Relaxed surfaces of Mn13Ge2I24 (P-3)

Miller indices refer to the conventional cell with roughly a = 14.8 Å, c = 6.8 Å. A slab's termination, or an adsorbate's site, needn't be the most stable one. Unless it was free, the lattice is the bulk crystal's, which may come from another functional.

A (0001) slab with H added as an adsorbate (2 Ge, 1 H, 24 I and 13 Mn atoms, net moment 60 μB), relaxed in r2SCAN with the first 26 atoms held:
40
Lattice="14.7992 0 0 -7.3996 12.8165 0 0 0 17.6811" pbc="T T F"
I 12.521 0.677 5.921
I 1.725 1.634 5.921
I 5.678 2.622 5.852
I 9.689 3.606 5.852
I 2.81 5.644 5.944
I 6.832 6.588 5.852
I -3.917 7.561 5.944
I 7.952 10.505 5.921
I 1.107 12.428 5.944
I -1.103 4.682 5.956
I 3.896 9.52 5.956
I -2.793 11.43 5.956
Ge 0 8.544 6.447
Mn 7.935 2.052 7.53
Mn 5.209 4.918 7.53
Mn 9.054 5.846 7.53
Mn 0 0 7.591
Mn 4.01 0.953 7.578
Mn 11.969 2.996 7.578
Mn 1.179 3.949 7.603
Mn 6.22 8.867 7.578
Mn -4.569 9.821 7.603
Mn 3.39 11.863 7.603
Mn -1.655 6.971 7.651
Mn 2.19 7.898 7.651
Mn -0.536 10.764 7.651
Ge 7.4 4.273 8.848
I 6.293 0.391 9.242
I 10.19 1.389 9.229
I 3.507 3.296 9.229
I 11.313 5.254 9.241
I 4.592 7.17 9.241
I 8.5 8.13 9.229
I -0.553 2.311 9.26
I 0.567 6.228 9.328
I -2.291 9.21 9.328
I 1.722 10.194 9.328
I 5.674 11.182 9.26
I -5.122 12.138 9.26
H 7.403 4.274 10.4

A (0001) slab with H added as an adsorbate (2 Ge, 1 H, 24 I and 13 Mn atoms, net moment 60 μB), relaxed in r2SCAN with the first 26 atoms held:
40
Lattice="14.7992 0 0 -7.3996 12.8165 0 0 0 17.6811" pbc="T T F"
I 12.521 0.677 5.921
I 1.725 1.634 5.921
I 5.678 2.622 5.852
I 9.689 3.606 5.852
I 2.81 5.644 5.944
I 6.832 6.588 5.852
I -3.917 7.561 5.944
I 7.952 10.505 5.921
I 1.107 12.428 5.944
I -1.103 4.682 5.956
I 3.896 9.52 5.956
I -2.793 11.43 5.956
Ge 0 8.544 6.447
Mn 7.935 2.052 7.53
Mn 5.209 4.918 7.53
Mn 9.054 5.846 7.53
Mn 0 0 7.591
Mn 4.01 0.953 7.578
Mn 11.969 2.996 7.578
Mn 1.179 3.949 7.603
Mn 6.22 8.867 7.578
Mn -4.569 9.821 7.603
Mn 3.39 11.863 7.603
Mn -1.655 6.971 7.651
Mn 2.19 7.898 7.651
Mn -0.536 10.764 7.651
Ge 7.33 4.54 8.939
I 6.264 0.297 9.243
I 10.259 1.332 9.236
H 7.685 2.999 9.192
I 3.526 3.296 9.228
I 11.302 5.243 9.241
I 4.559 7.205 9.24
I 8.512 8.177 9.23
I -0.541 2.316 9.26
I 0.567 6.218 9.33
I -2.295 9.188 9.328
I 1.717 10.187 9.327
I 5.686 11.176 9.258
I -5.123 12.15 9.259

A (0001) slab (2 Ge, 24 I and 13 Mn atoms, net moment 59 μB), relaxed in r2SCAN with the first 26 atoms held:
39
Lattice="14.7992 0 0 -7.3996 12.8165 0 0 0 17.6811" pbc="T T F"
I 12.521 0.677 5.921
I 1.725 1.634 5.921
I 5.678 2.622 5.852
I 9.689 3.606 5.852
I 2.81 5.644 5.944
I 6.832 6.588 5.852
I -3.917 7.561 5.944
I 7.952 10.505 5.921
I 1.107 12.428 5.944
I -1.103 4.682 5.956
I 3.896 9.52 5.956
I -2.793 11.43 5.956
Ge 0 8.544 6.447
Mn 7.935 2.052 7.53
Mn 5.209 4.918 7.53
Mn 9.054 5.846 7.53
Mn 0 0 7.591
Mn 4.01 0.953 7.578
Mn 11.969 2.996 7.578
Mn 1.179 3.949 7.603
Mn 6.22 8.867 7.578
Mn -4.569 9.821 7.603
Mn 3.39 11.863 7.603
Mn -1.655 6.971 7.651
Mn 2.19 7.898 7.651
Mn -0.536 10.764 7.651
Ge 7.4 4.273 8.73
I 6.293 0.386 9.237
I 10.192 1.385 9.224
I 3.502 3.296 9.225
I 11.317 5.256 9.236
I 4.587 7.173 9.237
I 8.502 8.134 9.224
I -0.554 2.31 9.259
I 0.568 6.228 9.328
I -2.291 9.21 9.328
I 1.722 10.194 9.328
I 5.675 11.182 9.259
I -5.123 12.14 9.259

A (0001) slab (2 Ge, 24 I and 13 Mn atoms, net moment 59 μB), relaxed in HSE06+D4 with the first 26 atoms held:
39
Lattice="14.7992 0 0 -7.3996 12.8165 0 0 0 17.6811" pbc="T T F"
I 12.521 0.677 5.921
I 1.725 1.634 5.921
I 5.678 2.622 5.852
I 9.689 3.606 5.852
I 2.81 5.644 5.944
I 6.832 6.588 5.852
I -3.917 7.561 5.944
I 7.952 10.505 5.921
I 1.107 12.428 5.944
I -1.103 4.682 5.956
I 3.896 9.52 5.956
I -2.793 11.43 5.956
Ge 0 8.544 6.447
Mn 7.935 2.052 7.53
Mn 5.209 4.918 7.53
Mn 9.054 5.846 7.53
Mn 0 0 7.591
Mn 4.01 0.953 7.578
Mn 11.969 2.996 7.578
Mn 1.179 3.949 7.603
Mn 6.22 8.867 7.578
Mn -4.569 9.821 7.603
Mn 3.39 11.863 7.603
Mn -1.655 6.971 7.651
Mn 2.19 7.898 7.651
Mn -0.536 10.764 7.651
Ge 7.4 4.272 8.939
I 6.296 0.38 9.224
I 10.198 1.388 9.213
I -0.553 2.311 9.246
I 3.503 3.29 9.213
I 11.322 5.262 9.224
I 4.581 7.174 9.224
I 8.498 8.138 9.213
I 5.675 11.182 9.246
I -5.122 12.14 9.246
I 0.567 6.217 9.329
I -2.299 9.217 9.329
I 1.732 10.199 9.329

A (0001) slab with H added as an adsorbate (2 Ge, 1 H, 24 I and 13 Mn atoms, net moment 60 μB), relaxed in HSE06+D4 with the first 26 atoms held:
40
Lattice="14.7992 0 0 -7.3996 12.8165 0 0 0 17.6811" pbc="T T F"
I 12.521 0.677 5.921
I 1.725 1.634 5.921
I 5.678 2.622 5.852
I 9.689 3.606 5.852
I 2.81 5.644 5.944
I 6.832 6.588 5.852
I -3.917 7.561 5.944
I 7.952 10.505 5.921
I 1.107 12.428 5.944
I -1.103 4.682 5.956
I 3.896 9.52 5.956
I -2.793 11.43 5.956
Ge 0 8.544 6.447
Mn 7.935 2.052 7.53
Mn 5.209 4.918 7.53
Mn 9.054 5.846 7.53
Mn 0 0 7.591
Mn 4.01 0.953 7.578
Mn 11.969 2.996 7.578
Mn 1.179 3.949 7.603
Mn 6.22 8.867 7.578
Mn -4.569 9.821 7.603
Mn 3.39 11.863 7.603
Mn -1.655 6.971 7.651
Mn 2.19 7.898 7.651
Mn -0.536 10.764 7.651
Ge 7.4 4.272 8.951
I 6.295 0.383 9.228
I 10.197 1.39 9.217
I -0.553 2.311 9.247
I 3.505 3.291 9.217
I 11.32 5.26 9.228
I 4.584 7.173 9.228
I 8.497 8.135 9.217
I 5.675 11.182 9.247
I -5.122 12.14 9.247
I 0.567 6.217 9.33
I -2.299 9.217 9.33
I 1.732 10.199 9.33
H 7.401 4.273 10.505
